Relaxed structures: Pnma MoO3(100) on P63/mmc MoTe2(0001)

3 cells of MoO3(100) on 4 of MoTe2(0001), with [010] along [11-20]; the film is strained by +4.9% and −3.8% in the plane and +0.7% along its normal. The learned potential PET-MAD placed the film on the substrate, for up to three pairs of terminations. DFT then relaxed up to 6 Å on each side of the interface, with the rest of the substrate held and the rest of the film rigid, and the same atoms of each slab alone.

The interface (34 Mo, 54 O and 32 Te atoms), relaxed in r2SCAN+rVV10:
120
Lattice="3.5458 0 0 0 12.2831 0 0 0 61.44" pbc="T T F"
Te 1.768 1.024 6.885
Te 3.541 4.094 6.885
Te 1.768 7.165 6.885
Te 3.541 10.236 6.885
Mo 3.539 2.048 8.675
Mo 1.766 5.119 8.675
Mo 3.539 8.19 8.675
Mo 1.766 11.26 8.675
Te 1.767 1.024 10.469
Te 3.54 4.094 10.469
Te 1.767 7.165 10.469
Te 3.54 10.236 10.469
Te 0 2.047 13.947
Te 1.773 5.118 13.947
Te 0 8.189 13.947
Te 1.773 11.259 13.947
Mo 1.773 1.024 15.742
Mo 0 4.094 15.742
Mo 1.773 7.165 15.742
Mo 0 10.236 15.742
Te 0 2.047 17.537
Te 1.773 5.118 17.537
Te 0 8.189 17.537
Te 1.773 11.259 17.537
Te 1.773 1.024 21.066
Te 0 4.094 21.066
Te 1.773 7.165 21.066
Te 0 10.236 21.066
Mo 0 2.047 22.862
Mo 1.773 5.118 22.862
Mo 0 8.189 22.862
Mo 1.773 11.259 22.862
Te 1.773 1.024 24.657
Te 0 4.094 24.657
Te 1.773 7.165 24.657
Te 0 10.236 24.657
Te 3.54 2.042 28.114
Te 1.77 5.097 28.096
Te 3.531 8.182 28.058
Te 1.771 11.273 28.078
Mo 3.544 10.226 29.849
Mo 1.767 1.018 29.901
Mo 3.545 4.09 29.899
Mo 1.756 7.165 29.852
Te 3.523 8.185 31.645
Te 3.539 2.041 31.707
Te 1.773 5.142 31.676
Te 1.776 11.225 31.657
O 1.335 8.146 34.641
O 1.224 0.046 34.658
O 1.221 3.972 34.677
Mo 1.246 0.218 36.324
Mo 1.24 4.285 36.324
Mo 1.29 8.395 36.297
O 1.247 6.009 36.431
O 1.277 10.117 36.444
O 1.252 1.929 36.548
O 3.013 3.891 36.913
O 3.061 7.983 36.879
O 3.021 12.07 36.891
O 1.256 3.919 38.677
O 1.265 8.009 38.661
O 1.256 12.097 38.676
O 3.029 1.778 39.063
O 3.033 5.881 39.053
O 3.034 9.965 39.057
Mo 3.029 3.49 39.262
Mo 3.038 7.592 39.259
Mo 3.029 11.678 39.262
O 3.031 3.71 40.92
O 3.031 7.804 40.92
O 3.031 11.899 40.92
O 1.259 1.643 41.452
O 1.259 5.737 41.452
O 1.259 9.832 41.452
Mo 1.257 1.455 43.12
Mo 1.257 5.55 43.12
Mo 1.257 9.644 43.12
O 1.259 3.844 43.34
O 1.259 7.938 43.34
O 1.259 12.033 43.34
O 3.031 1.871 43.693
O 3.031 5.965 43.693
O 3.031 10.059 43.693
O 1.24 1.834 45.535
O 1.24 5.929 45.535
O 1.24 10.023 45.535
O 3.012 3.944 45.895
O 3.012 8.038 45.895
O 3.012 12.132 45.895
Mo 3.014 2.239 46.114
Mo 3.014 6.334 46.114
Mo 3.014 10.428 46.114
O 3.011 2.056 47.781
O 3.011 6.15 47.781
O 3.011 10.245 47.781
O 1.253 -0.001 48.309
O 1.253 4.093 48.309
O 1.253 8.188 48.309
Mo 1.249 0.192 49.974
Mo 1.249 4.286 49.974
Mo 1.249 8.38 49.974
O 1.247 1.901 50.185
O 1.247 5.996 50.185
O 1.247 10.09 50.185
O 3.021 3.867 50.555
O 3.021 7.961 50.555
O 3.021 12.055 50.555
O 1.249 3.909 52.385
O 1.249 8.004 52.385
O 1.249 12.098 52.385
O 3.021 1.78 52.799
O 3.021 5.874 52.799
O 3.021 9.969 52.799
Mo 3.021 3.5 52.98
Mo 3.021 7.594 52.98
Mo 3.021 11.688 52.98
O 3.02 3.728 54.63
O 3.02 7.822 54.63
O 3.02 11.917 54.63

The strained slab of Pnma MoO3(100) alone (18 Mo and 54 O atoms), relaxed in r2SCAN+rVV10:
72
Lattice="3.5458 0 0 0 12.2831 0 0 0 33.6" pbc="T T F"
O 1.26 4.073 6.836
O 1.256 8.164 6.836
O 1.258 12.255 6.837
Mo 1.258 0.204 8.489
Mo 1.26 4.298 8.489
Mo 1.255 8.393 8.489
O 1.258 1.923 8.671
O 1.26 6.017 8.664
O 1.255 10.112 8.666
O 3.033 3.881 9.076
O 3.028 7.976 9.075
O 3.031 12.071 9.076
O 1.257 3.907 10.866
O 1.257 8.003 10.866
O 1.258 12.097 10.866
O 3.029 1.776 11.243
O 3.03 5.87 11.245
O 3.031 9.965 11.244
Mo 3.03 3.487 11.446
Mo 3.03 7.582 11.446
Mo 3.03 11.676 11.446
O 3.03 3.704 13.106
O 3.03 7.799 13.106
O 3.03 11.893 13.106
O 1.258 1.637 13.638
O 1.258 5.732 13.638
O 1.258 9.826 13.638
Mo 1.256 1.45 15.306
Mo 1.256 5.544 15.306
Mo 1.256 9.639 15.306
O 1.258 3.839 15.526
O 1.258 7.933 15.526
O 1.258 12.027 15.526
O 3.029 1.865 15.879
O 3.029 5.959 15.879
O 3.029 10.054 15.879
O 1.239 1.829 17.721
O 1.239 5.923 17.721
O 1.239 10.018 17.721
O 3.011 3.938 18.081
O 3.011 8.033 18.081
O 3.011 12.127 18.081
Mo 3.013 2.234 18.301
Mo 3.013 6.328 18.301
Mo 3.013 10.422 18.301
O 3.01 2.05 19.967
O 3.01 6.145 19.967
O 3.01 10.239 19.967
O 1.252 4.088 20.495
O 1.252 8.182 20.495
O 1.252 12.277 20.495
Mo 1.248 0.186 22.16
Mo 1.248 4.281 22.16
Mo 1.248 8.375 22.16
O 1.246 1.896 22.371
O 1.246 5.99 22.371
O 1.246 10.085 22.371
O 3.019 3.861 22.741
O 3.019 7.955 22.741
O 3.019 12.05 22.741
O 1.247 3.904 24.571
O 1.247 7.998 24.571
O 1.247 12.092 24.571
O 3.02 1.774 24.985
O 3.02 5.869 24.985
O 3.02 9.963 24.985
Mo 3.019 3.494 25.166
Mo 3.019 7.588 25.166
Mo 3.019 11.683 25.166
O 3.018 3.722 26.817
O 3.018 7.817 26.817
O 3.018 11.911 26.817
